Relaxed surfaces of MnMg2N2 (Ibca)

Miller indices refer to the conventional cell with roughly a = 9.9 Å, b = 9.9 Å, c = 9.9 Å. A slab's termination, or an adsorbate's site, needn't be the most stable one. Unless it was free, the lattice is the bulk crystal's, which may come from another functional.

A (011) slab (64 Mg, 32 Mn and 64 N atoms), relaxed in r2SCAN+rVV10 with the first 66 atoms held:
160
Lattice="9.8501 0 0 0 13.9223 0 0 0 27.0469" pbc="T T F"
Mg 1.507 1.646 10.928
N 2.463 3.564 10.949
N 7.388 3.564 10.949
Mg 6.432 8.607 10.928
N 2.463 10.526 10.949
N 7.388 10.526 10.949
Mg 3.418 5.483 10.971
Mg 8.343 12.444 10.971
Mg 8.695 1.929 11.229
N 7.388 6.796 11.201
Mg 3.77 8.89 11.229
N 2.463 13.757 11.201
Mn 8.803 5.074 11.258
Mn 3.878 12.035 11.258
Mg 6.432 0.081 12.511
Mn 1.047 3.891 12.455
N 4.925 5.086 12.453
Mg 1.507 7.042 12.511
Mn 5.972 10.853 12.455
N 0 12.047 12.453
Mg 3.77 3.304 12.588
Mg 8.695 10.265 12.588
N 0.313 1.845 12.689
N 5.238 1.845 12.689
N 0.313 8.806 12.689
N 5.238 8.806 12.689
Mg 3.77 0.386 12.791
Mg 8.695 7.347 12.791
Mg 6.432 3.609 12.867
N 0 5.565 12.926
Mn 5.972 6.76 12.924
Mg 1.507 10.57 12.867
N 4.925 12.526 12.926
Mn 1.047 13.721 12.924
Mg 8.695 1.761 14.149
Mn 3.878 5.577 14.121
Mg 3.77 8.722 14.149
Mn 8.803 12.538 14.121
N 2.463 3.855 14.177
N 7.388 10.817 14.177
N 2.463 0.126 14.43
N 7.388 0.126 14.43
Mg 8.343 5.168 14.408
N 2.463 7.087 14.43
N 7.388 7.087 14.43
Mg 3.418 12.129 14.408
Mg 1.507 2.044 14.451
Mg 6.432 9.005 14.451
Mn 5.972 1.635 14.738
N 7.388 3.357 14.682
Mg 1.155 5.451 14.71
Mn 1.047 8.597 14.738
N 2.463 10.318 14.682
Mg 6.08 12.413 14.71
Mn 3.878 0.453 15.935
N 0 1.647 15.933
Mn 8.803 7.414 15.935
N 4.925 8.608 15.933
Mg 3.418 3.604 15.992
Mg 8.343 10.565 15.992
Mg 6.08 6.826 16.068
Mg 1.155 13.787 16.068
N 4.612 5.368 16.17
N 9.537 5.368 16.17
N 4.612 12.329 16.17
N 9.537 12.329 16.17
Mg 3.744 1.681 7.145
Mg 8.669 8.642 7.145
Mg 6.693 1.967 7.308
Mn 8.658 5.398 7.257
Mg 1.768 8.928 7.308
Mn 3.733 12.359 7.257
N 7.362 3.881 7.371
N 2.437 10.842 7.371
N 2.492 0.068 7.542
Mg 3.037 5.071 7.459
N 7.417 7.029 7.542
Mg 7.962 12.032 7.459
N 7.559 0.075 7.638
N 2.633 7.036 7.638
Mg 6.078 5.415 7.665
Mg 1.152 12.376 7.665
N 2.452 3.163 7.838
N 7.377 10.125 7.838
Mn 1.209 1.498 7.917
Mn 6.134 8.459 7.917
Mn 8.935 0.295 8.915
N 4.989 1.602 8.889
Mn 4.01 7.256 8.915
N 0.064 8.563 8.889
Mg 8.327 3.516 9.078
N 4.561 5.327 9.096
Mg 1.207 6.805 9.11
Mg 3.402 10.477 9.078
N 9.486 12.288 9.096
Mg 6.132 13.766 9.11
N 9.581 5.311 9.22
N 4.656 12.272 9.22
Mg 1.134 3.828 9.341
Mg 6.059 10.789 9.341
Mg 3.49 0.12 9.418
N 9.831 2.014 9.416
Mn 3.873 3.214 9.413
Mg 8.415 7.081 9.418
N 4.906 8.975 9.416
Mn 8.798 10.175 9.413
Mn 5.961 2.063 10.636
Mg 6.088 5.194 10.619
Mn 1.036 9.025 10.636
Mg 1.163 12.155 10.619
N 7.407 0.346 10.731
N 2.482 7.307 10.731
Mg 8.349 0.162 16.342
Mg 6.077 3.901 16.304
Mg 3.424 7.123 16.342
Mg 1.152 10.863 16.304
N 4.926 2.123 16.417
Mn 8.829 3.348 16.369
N 0.001 9.084 16.417
Mn 3.904 10.309 16.369
Mn 1.07 2.17 17.537
Mn 5.995 9.131 17.537
N 2.474 0.442 17.669
Mg 1.136 5.355 17.663
N 7.399 7.403 17.669
Mg 6.061 12.316 17.663
Mg 6.478 1.75 17.941
N 2.439 3.66 17.911
N 7.396 3.651 17.917
Mg 8.289 5.556 17.939
Mg 1.553 8.711 17.941
N 2.471 10.612 17.917
N 7.364 10.621 17.911
Mg 3.364 12.518 17.939
Mg 3.762 2.019 18.233
Mn 3.826 5.124 18.239
N 2.492 6.873 18.165
Mg 8.687 8.98 18.233
Mn 8.751 12.086 18.239
N 7.417 13.834 18.165
Mg 1.458 0.209 19.439
Mg 8.74 3.399 19.405
N 9.828 5.152 19.435
Mg 6.383 7.17 19.439
Mg 3.815 10.36 19.405
N 4.903 12.113 19.435
N 0.31 1.945 19.564
N 5.271 1.919 19.644
N 0.346 8.88 19.644
N 5.235 8.906 19.564
Mg 8.749 0.4 19.651
Mn 5.58 3.843 19.668
N 5.039 5.702 19.68
Mg 3.824 7.361 19.651
Mn 0.655 10.804 19.668
N 0.114 12.663 19.68
Mg 1.447 3.684 19.768
Mg 6.372 10.645 19.768
Mn 5.368 0.033 19.89
Mn 0.442 6.994 19.89

A (010) slab (64 Mg, 32 Mn and 64 N atoms), relaxed in r2SCAN+rVV10:
160
Lattice="9.9036 0 0 0 9.8501 0 0 0 33.8902" pbc="T T F"
N 7.7 0.404 7.702
N 2.089 4.567 7.756
N 0.023 2.468 8.069
N 4.953 7.39 8.08
Mg 3.317 6.182 8.189
Mg 6.589 8.604 8.168
Mg 1.643 1.163 8.283
Mg 6.035 1.452 8.342
Mg 3.783 3.431 8.336
Mg 8.271 3.737 8.257
Mg 8.867 6.443 8.253
Mg 1.027 8.297 8.279
Mn 8.777 1.144 8.785
Mn 1.113 3.756 8.818
Mn 6.054 6.049 8.935
Mn 3.853 8.731 8.945
N 0.282 0.066 9.611
N 9.657 4.829 9.626
N 4.602 4.908 9.602
N 7.44 7.307 9.622
N 2.472 7.466 9.636
N 7.486 2.367 9.664
N 2.338 2.594 9.727
N 5.274 9.846 9.667
Mn 3.745 1.095 10.402
Mn 6.155 3.856 10.406
Mn 1.19 6.026 10.425
Mn 8.718 8.764 10.415
Mg 8.413 6.036 10.949
Mg 3.856 6.46 10.919
Mg 6.057 8.316 10.923
Mg 6.433 1.127 11.005
Mg 1.059 1.517 10.991
Mg 8.81 3.375 10.974
Mg 3.471 3.809 11.017
Mg 1.5 8.737 10.955
N 4.946 2.467 11.704
N 0.001 7.386 11.686
N 2.468 0.339 12.044
N 7.438 4.587 12.041
N 2.472 5.268 12.048
N 7.439 9.514 12.044
N 4.956 7.384 12.409
N 9.893 2.46 12.456
Mg 6.471 6.07 13.14
Mg 3.438 8.703 13.137
Mg 8.386 1.137 13.163
Mg 3.846 1.511 13.159
Mg 6.053 3.414 13.16
Mg 1.509 3.785 13.152
Mg 1.101 6.444 13.162
Mg 8.805 8.333 13.158
Mn 3.775 5.984 13.649
Mn 6.133 8.79 13.65
Mn 1.178 1.063 13.688
Mn 8.722 3.862 13.681
N 4.614 0.003 14.488
N 2.478 2.473 14.5
N 7.421 2.454 14.502
N 0.339 4.933 14.496
N 5.291 4.922 14.49
N 2.477 7.396 14.495
N 7.429 7.38 14.495
N 9.565 9.842 14.5
Mn 6.135 1.039 15.344
Mn 3.767 3.887 15.343
Mn 8.718 5.968 15.342
Mn 1.187 8.807 15.342
Mg 3.443 1.16 15.845
Mg 8.806 1.503 15.837
Mg 1.095 3.424 15.834
Mg 6.459 3.765 15.847
Mg 1.513 6.085 15.845
Mg 6.047 6.429 15.827
Mg 3.858 8.347 15.826
Mg 8.392 8.689 15.846
N 4.951 2.462 16.595
N 0.001 7.387 16.591
N 7.426 0.308 16.946
N 2.477 4.617 16.946
N 7.427 5.234 16.945
N 2.478 9.542 16.944
N -0.001 2.464 17.299
N 4.953 7.388 17.295
Mg 1.512 1.161 18.045
Mg 8.391 3.765 18.046
Mg 3.445 6.085 18.043
Mg 6.46 8.69 18.045
Mg 6.045 1.503 18.064
Mg 3.856 3.421 18.063
Mg 8.809 6.426 18.056
Mg 1.097 8.347 18.053
Mn 8.717 1.044 18.548
Mn 1.186 3.883 18.549
Mn 6.137 5.964 18.548
Mn 3.769 8.811 18.546
N 0.339 0.009 19.39
N 2.475 2.47 19.395
N 7.426 2.454 19.395
N 4.612 4.928 19.4
N 9.565 4.918 19.394
N 2.482 7.397 19.388
N 7.426 7.377 19.39
N 5.29 9.847 19.402
Mn 3.771 1.06 20.241
Mn 6.129 3.866 20.241
Mn 1.181 5.988 20.21
Mn 8.726 8.787 20.202
Mg 1.098 1.518 20.732
Mg 8.802 3.406 20.728
Mg 8.394 6.065 20.738
Mg 3.851 6.436 20.73
Mg 6.057 8.339 20.731
Mg 1.517 8.713 20.727
Mg 6.465 1.147 20.754
Mg 3.432 3.78 20.751
N 0.011 7.39 21.434
N 4.948 2.466 21.481
N 2.464 0.336 21.846
N 7.432 4.582 21.842
N 2.466 5.263 21.85
N 7.436 9.511 21.846
N -0.001 2.464 22.204
N 4.958 7.383 22.186
Mg 8.403 1.113 22.935
Mg 1.49 3.814 22.941
Mg 6.432 6.041 22.873
Mg 1.094 6.475 22.916
Mg 8.844 8.333 22.9
Mg 3.471 8.723 22.885
Mg 3.846 1.534 22.967
Mg 6.048 3.39 22.971
Mn 1.186 1.087 23.475
Mn 8.714 3.824 23.465
Mn 3.749 5.994 23.484
Mn 6.159 8.755 23.488
N 4.63 0.004 24.224
N 7.565 7.256 24.163
N 2.418 7.483 24.226
N 7.432 2.384 24.254
N 2.463 2.543 24.269
N 5.302 4.942 24.288
N 0.247 5.021 24.264
N 9.621 9.784 24.279
Mn 6.05 1.119 24.945
Mn 3.85 3.802 24.955
Mn 8.791 6.094 25.072
Mn 1.127 8.706 25.105
Mg 3.869 8.398 25.548
Mg 8.877 1.553 25.611
Mg 1.037 3.407 25.638
Mg 1.633 6.114 25.633
Mg 6.121 6.419 25.554
Mg 8.26 8.687 25.607
Mg 3.315 1.246 25.722
Mg 6.587 3.668 25.702
N 4.95 2.46 25.811
N 9.881 7.383 25.821
N 7.815 5.283 26.135
N 2.204 9.446 26.189

A (011) slab (64 Mg, 32 Mn and 64 N atoms, net moment 2 μB), relaxed in r2SCAN+rVV10 with the first 60 atoms held:
160
Lattice="9.8501 0 0 0 13.9223 0 0 0 28.298" pbc="T T F"
Mg 6.432 0.081 12.511
Mn 1.047 3.891 12.455
N 4.925 5.086 12.453
Mg 1.507 7.042 12.511
Mn 5.972 10.853 12.455
N 0 12.047 12.453
Mg 3.77 3.304 12.588
Mg 8.695 10.265 12.588
N 0.313 1.845 12.689
N 5.238 1.845 12.689
N 0.313 8.806 12.689
N 5.238 8.806 12.689
Mg 3.77 0.386 12.791
Mg 8.695 7.347 12.791
Mg 6.432 3.609 12.867
N 0 5.565 12.926
Mn 5.972 6.76 12.924
Mg 1.507 10.57 12.867
N 4.925 12.526 12.926
Mn 1.047 13.721 12.924
Mg 8.695 1.761 14.149
Mn 3.878 5.577 14.121
Mg 3.77 8.722 14.149
Mn 8.803 12.538 14.121
N 2.463 3.855 14.177
N 7.388 10.817 14.177
N 2.463 0.126 14.43
N 7.388 0.126 14.43
Mg 8.343 5.168 14.408
N 2.463 7.087 14.43
N 7.388 7.087 14.43
Mg 3.418 12.129 14.408
Mg 1.507 2.044 14.451
Mg 6.432 9.005 14.451
Mn 5.972 1.635 14.738
N 7.388 3.357 14.682
Mg 1.155 5.451 14.71
Mn 1.047 8.597 14.738
N 2.463 10.318 14.682
Mg 6.08 12.413 14.71
Mn 3.878 0.453 15.935
N 0 1.647 15.933
Mn 8.803 7.414 15.935
N 4.925 8.608 15.933
Mg 3.418 3.604 15.992
Mg 8.343 10.565 15.992
Mg 6.08 6.826 16.068
Mg 1.155 13.787 16.068
N 4.612 5.368 16.17
N 9.537 5.368 16.17
N 4.612 12.329 16.17
N 9.537 12.329 16.17
Mg 8.343 0.17 16.348
Mg 6.08 3.909 16.271
Mg 3.418 7.131 16.348
Mg 1.155 10.87 16.271
N 4.925 2.127 16.407
Mn 8.803 3.321 16.404
N 0 9.088 16.407
Mn 3.878 10.282 16.404
Mg 8.624 8.677 7.173
Mn 8.614 5.358 7.296
N 7.294 3.857 7.418
Mg 6.573 1.927 7.515
Mg 3.061 5.164 7.487
N 7.42 7.035 7.508
Mg 1.662 8.871 7.503
Mg 7.937 12.043 7.517
Mg 6.067 5.438 7.675
N 2.621 7.084 7.691
Mg 1.19 11.984 7.692
N 7.673 0.11 7.75
N 7.336 10.119 7.849
N 2.33 3.396 7.869
Mn 6.127 8.456 7.935
Mn 1.403 1.829 7.963
N 1.559 13.915 8.098
Mn 9.432 0.137 8.588
Mn 4.002 7.289 8.926
N 0.044 8.524 8.891
N 5.008 1.528 8.962
Mg 3.492 10.604 9.048
Mg 8.338 3.466 9.082
N 4.561 5.394 9.079
N 9.473 12.107 9.101
Mg 3.435 0.02 9.192
N 9.533 5.318 9.23
Mg 1.185 6.77 9.17
Mg 6.187 13.74 9.2
N 0.063 2.013 9.331
Mn 3.821 3.076 9.266
Mg 8.387 7.067 9.423
N 4.898 8.981 9.412
Mn 8.772 10.147 9.445
Mg 6.08 10.789 9.397
N 4.675 12.248 9.412
Mg 1.112 3.913 9.478
Mg 6.089 5.157 10.616
Mn 1.047 9.044 10.631
Mg 1.169 12.205 10.611
Mn 5.968 2.041 10.655
N 2.485 7.305 10.731
N 7.364 0.333 10.816
Mg 1.591 1.617 10.936
Mg 3.417 5.459 10.947
N 2.471 10.552 10.935
Mg 8.334 12.479 10.926
N 7.425 3.534 10.976
N 2.487 3.555 10.967
Mg 6.453 8.598 10.978
N 7.402 10.495 10.971
Mg 8.717 1.8 11.179
N 7.379 6.779 11.202
Mg 3.76 8.89 11.225
N 2.5 13.729 11.225
Mn 8.788 5.055 11.287
Mn 3.868 12.058 11.294
Mn 5.973 9.131 17.537
Mn 1.039 2.07 17.628
Mg 6.06 12.221 17.611
N 2.43 0.412 17.713
Mg 1.137 5.319 17.684
N 7.412 7.422 17.676
Mg 6.49 1.811 17.832
N 2.522 10.577 17.82
N 2.443 3.632 17.93
Mg 1.555 8.763 17.937
N 7.358 10.586 17.897
N 7.361 3.705 17.956
Mg 8.312 5.59 17.955
Mg 3.3 12.503 17.978
Mg 3.74 1.983 18.223
Mn 3.808 5.135 18.237
N 2.465 6.883 18.176
Mg 8.715 9.01 18.236
Mn 8.762 12.067 18.181
N 7.324 13.87 18.181
Mg 8.784 3.41 19.408
Mg 6.39 7.221 19.444
Mn 5.743 3.941 19.496
N 0.001 5.182 19.459
Mg 3.71 10.409 19.506
N 5.104 12.153 19.501
Mg 8.754 0.404 19.64
N 0.296 1.897 19.587
N 5.376 1.947 19.599
N 5.064 5.732 19.624
Mg 3.824 7.381 19.635
N 5.201 8.939 19.576
Mn 5.81 0.046 19.674
N 0.367 9.03 19.655
Mg 1.491 13.893 19.679
Mg 1.49 3.629 19.833
Mg 6.429 10.581 19.778
N 9.719 12.565 19.763
Mn 0.475 7.069 19.858
Mn 0.883 10.98 19.852
N 2.372 11.918 20.385
Mn 3.9 12.805 20.94
Mg 4.253 1.71 21.249

A (110) slab (64 Mg, 32 Mn and 64 N atoms), relaxed in r2SCAN+rVV10 with the first 60 atoms held:
160
Lattice="9.9036 0 0 0 13.8843 0 0 0 28.076" pbc="T T F"
N 4.952 4.853 12.388
N 0 11.795 12.388
Mn 3.767 2.968 12.498
Mg 1.096 3.641 12.523
Mg 1.51 6.804 12.496
Mn 8.719 9.91 12.498
Mg 6.048 10.583 12.523
Mg 6.461 13.746 12.496
N 0.337 1.632 12.639
N 5.289 1.632 12.639
N 0.337 8.574 12.639
N 5.289 8.574 12.639
Mn 3.767 0.296 12.78
Mg 6.461 3.402 12.782
Mg 6.048 6.565 12.755
Mn 8.719 7.238 12.78
Mg 1.51 10.344 12.782
Mg 1.096 13.507 12.755
N 0 5.353 12.891
N 4.952 12.295 12.891
Mn 8.719 1.482 13.974
Mn 3.767 8.424 13.974
Mg 3.856 5.21 14.102
Mg 8.808 12.152 14.102
N 2.476 3.578 14.154
N 7.428 10.521 14.154
Mg 8.394 4.949 14.339
Mg 3.442 11.891 14.339
Mg 1.51 1.763 14.41
N 2.476 6.827 14.375
N 7.428 6.827 14.375
Mg 6.461 8.705 14.41
N 2.476 13.769 14.375
N 7.428 13.769 14.375
Mg 6.048 1.502 14.647
N 7.428 3.134 14.595
Mg 1.096 8.445 14.647
N 2.476 10.076 14.595
Mn 1.185 5.23 14.775
Mn 6.137 12.172 14.775
N 0 1.359 15.859
N 4.952 8.301 15.859
Mg 3.856 0.147 15.994
Mg 3.442 3.31 15.967
Mn 6.137 6.416 15.969
Mg 8.808 7.089 15.994
Mg 8.394 10.252 15.967
Mn 1.185 13.358 15.969
N 4.615 5.08 16.11
N 9.567 5.08 16.11
N 4.615 12.022 16.11
N 9.567 12.022 16.11
Mg 8.808 3.071 16.226
Mg 3.856 10.013 16.226
Mn 6.137 3.744 16.251
Mg 3.442 6.85 16.253
Mn 1.185 10.686 16.251
Mg 8.394 13.792 16.253
N 4.952 1.859 16.362
N 0 8.801 16.362
Mg 8.572 5.213 7.137
Mg 3.621 12.155 7.138
N 7.2 3.694 7.435
Mg 2.944 5.085 7.436
N 2.249 10.636 7.436
Mg 7.896 12.027 7.436
Mg 6.3 1.826 7.523
Mg 1.349 8.768 7.523
N 7.098 6.575 7.611
N 2.146 13.517 7.61
N 7.258 0.031 7.727
Mg 1.354 1.528 7.7
N 2.306 6.972 7.727
Mg 6.305 8.471 7.7
N 2.237 3.298 7.811
N 7.188 10.24 7.811
Mn 6.076 5.084 7.953
Mn 1.125 12.025 7.954
Mg 8.849 0.221 9.02
N 4.953 1.362 9.032
Mg 8.407 3.317 9.041
Mg 3.898 7.163 9.02
N 0.001 8.304 9.031
Mg 3.456 10.259 9.041
Mg 3.802 3.031 9.101
N 4.572 5.114 9.1
N 9.584 5.164 9.093
Mg 8.754 9.973 9.101
N 4.632 12.106 9.094
N 9.524 12.056 9.1
Mn 1.182 6.499 9.163
Mg 8.381 6.925 9.243
Mn 6.134 13.442 9.163
Mg 3.429 13.867 9.243
N 0.033 1.906 9.403
Mn 1.153 3.804 9.399
N 4.985 8.848 9.403
Mn 6.105 10.747 9.399
Mn 6.125 4.978 10.53
Mn 1.174 11.92 10.53
N 7.406 0.102 10.663
Mg 6.036 1.808 10.66
N 2.455 7.044 10.662
Mg 1.084 8.751 10.66
Mg 1.53 1.492 10.864
N 2.479 3.36 10.914
N 7.442 3.391 10.924
Mg 3.421 5.21 10.891
Mg 6.482 8.434 10.864
N 2.491 10.333 10.924
N 7.431 10.302 10.914
Mg 8.373 12.152 10.891
N 7.421 6.609 11.118
N 2.469 13.551 11.118
Mg 8.813 5.016 11.161
Mg 3.861 11.958 11.161
Mn 8.739 1.791 11.295
Mn 3.788 8.733 11.295
Mn 1.172 4.863 17.445
Mn 6.124 11.805 17.445
Mg 1.141 1.714 17.524
Mg 6.093 8.656 17.524
N 2.519 0.132 17.641
N 7.47 7.074 17.641
N 2.494 3.318 17.836
N 7.446 10.261 17.836
Mg 6.501 1.491 17.871
N 7.412 3.373 17.892
Mg 8.363 5.249 17.925
Mg 1.549 8.433 17.871
N 2.46 10.315 17.892
Mg 3.411 12.191 17.925
Mg 3.841 4.908 18.116
N 2.426 6.564 18.12
Mg 8.792 11.85 18.116
N 7.378 13.506 18.12
Mn 3.785 1.745 18.208
Mn 8.737 8.687 18.208
Mn 8.844 2.933 19.211
N 0.059 4.68 19.225
Mn 3.892 9.875 19.211
N 5.011 11.622 19.225
Mn 8.861 0.228 19.419
Mn 3.909 7.17 19.419
N 0.317 1.627 19.458
Mg 5.973 3.683 19.53
N 5.269 8.569 19.458
Mg 1.021 10.625 19.53
N 5.311 1.635 19.594
N 5.094 5.492 19.572
Mg 0.816 6.523 19.64
Mg 6.545 6.921 19.591
N 0.36 8.578 19.594
N 0.142 12.434 19.572
Mg 5.767 13.466 19.64
Mg 1.593 13.864 19.591
Mg 1.541 3.263 19.765
Mg 6.493 10.205 19.765
Mn 3.932 1.755 20.886
Mn 8.883 8.696 20.886

A (101) slab (64 Mg, 32 Mn and 64 N atoms), relaxed in r2SCAN+rVV10 with the first 66 atoms held:
160
Lattice="9.7851 0 0 0 13.9681 0 0 0 27.0597" pbc="T T F"
Mn 8.18 1.541 10.855
N 2.446 3.454 10.948
N 7.339 3.454 10.948
Mn 3.288 8.525 10.855
N 2.446 10.438 10.948
N 7.339 10.438 10.948
Mn 6.498 5.368 11.041
Mn 1.605 12.352 11.041
Mg 1.113 1.802 11.243
Mg 1.098 5.061 11.193
N 2.446 6.707 11.185
Mg 6.006 8.786 11.243
Mg 5.99 12.045 11.193
N 7.339 13.691 11.185
N 4.893 4.97 12.472
Mn 8.18 6.845 12.526
N 0 11.954 12.472
Mn 3.288 13.829 12.526
Mg 6.006 3.15 12.598
Mg 8.688 3.691 12.556
Mg 1.113 10.134 12.598
Mg 3.795 10.675 12.556
N 4.538 1.699 12.694
N 9.431 1.699 12.694
N 4.538 8.683 12.694
N 9.431 8.683 12.694
Mg 6.006 0.248 12.789
Mg 3.795 6.69 12.831
Mg 1.113 7.232 12.789
Mg 8.688 13.674 12.831
Mn 3.288 3.537 12.862
N 0 5.412 12.916
Mn 8.18 10.521 12.862
N 4.893 12.396 12.916
Mg 1.113 1.595 14.144
Mg 6.006 8.579 14.144
N 7.339 3.674 14.202
Mg 5.99 5.32 14.194
N 2.446 10.658 14.202
Mg 1.098 12.304 14.194
Mn 1.605 5.014 14.347
Mn 6.498 11.998 14.347
N 2.446 6.927 14.44
N 7.339 6.927 14.44
N 2.446 13.911 14.44
N 7.339 13.911 14.44
Mn 8.18 1.857 14.533
Mn 3.288 8.841 14.533
Mg 3.795 1.551 14.685
N 2.446 3.196 14.677
Mg 8.672 5.275 14.735
Mg 8.688 8.535 14.685
N 7.339 10.18 14.677
Mg 3.78 12.259 14.735
Mg 5.99 0.18 16.048
N 0 1.459 15.963
Mn 6.498 3.334 16.018
Mg 1.098 7.164 16.048
N 4.893 8.443 15.963
Mn 1.605 10.318 16.018
Mg 3.78 6.623 16.09
Mg 8.672 13.607 16.09
N 0.354 5.172 16.186
N 5.247 5.172 16.186
N 0.354 12.156 16.186
N 5.247 12.156 16.186
Mg 6.04 1.634 7.055
Mg 1.147 8.618 7.055
Mg 1.267 5.248 7.255
Mn 7.082 5.162 7.297
Mn 2.189 12.146 7.297
Mg 6.16 12.232 7.255
N 2.624 3.639 7.388
N 7.516 10.623 7.388
N 2.646 0.07 7.531
N 2.47 6.928 7.451
N 7.538 7.054 7.531
N 7.363 13.912 7.451
Mn 3.294 1.863 7.632
Mn 8.186 8.847 7.632
N 7.388 3.249 7.653
Mg 3.876 5.255 7.657
N 2.495 10.233 7.653
Mg 8.769 12.239 7.657
Mg 8.588 1.559 7.777
Mg 3.695 8.543 7.777
N 4.813 1.57 8.878
N 9.706 8.554 8.878
Mg 1.146 0.218 9.016
Mg 6.038 7.202 9.016
Mn 1.616 3.333 9.069
Mn 6.508 10.317 9.069
Mg 5.986 3.302 9.22
N 0.408 5.185 9.185
N 5.265 5.262 9.17
Mg 8.754 6.661 9.151
Mg 1.093 10.286 9.22
N 0.372 12.246 9.17
N 5.301 12.169 9.185
Mg 3.862 13.645 9.151
Mn 6.554 0.04 9.347
Mg 8.697 3.741 9.305
Mn 1.661 7.024 9.347
Mg 3.804 10.725 9.305
N 9.777 1.911 9.421
N 4.885 8.895 9.421
Mg 3.784 5.112 10.62
Mg 8.676 12.096 10.62
N 2.467 0.2 10.725
Mg 3.794 1.868 10.702
N 7.359 7.184 10.725
Mg 8.687 8.852 10.702
Mg 1.111 3.19 16.333
Mg 3.796 3.711 16.303
Mg 6.004 10.174 16.333
Mg 8.688 10.695 16.303
Mn 1.617 0.047 16.364
N 4.909 1.912 16.394
Mn 6.51 7.031 16.364
N 0.017 8.897 16.394
Mg 8.628 1.823 17.597
Mg 8.655 5.066 17.621
Mg 3.735 8.807 17.597
Mg 3.762 12.05 17.621
N 7.305 0.181 17.709
N 2.412 7.165 17.709
Mn 3.237 1.525 17.899
Mn 8.129 8.509 17.899
N 7.3 3.417 17.956
N 2.48 3.459 17.985
N 2.407 10.401 17.956
N 7.373 10.444 17.985
Mg 5.989 5.028 18.146
Mn 1.59 5.354 18.111
Mg 1.096 12.012 18.146
Mn 6.483 12.338 18.111
N 7.397 6.661 18.239
N 2.504 13.645 18.239
Mg 5.981 1.776 18.303
Mg 1.088 8.76 18.303
Mg 1.067 3.096 19.424
N 9.758 4.82 19.404
Mn 3.402 6.776 19.396
Mg 5.959 10.08 19.424
N 4.866 11.804 19.404
Mn 8.294 13.76 19.396
N 9.443 1.646 19.545
N 4.55 8.63 19.545
N 4.399 1.694 19.571
Mg 3.963 3.668 19.636
N 9.292 8.678 19.571
Mg 8.855 10.652 19.636
Mg 1.065 0.168 19.69
Mn 8.314 3.378 19.742
N 4.798 5.483 19.712
Mg 5.958 7.152 19.69
Mn 3.422 10.362 19.742
N 9.69 12.467 19.712
Mg 9.088 6.703 19.765
Mg 4.196 13.687 19.765
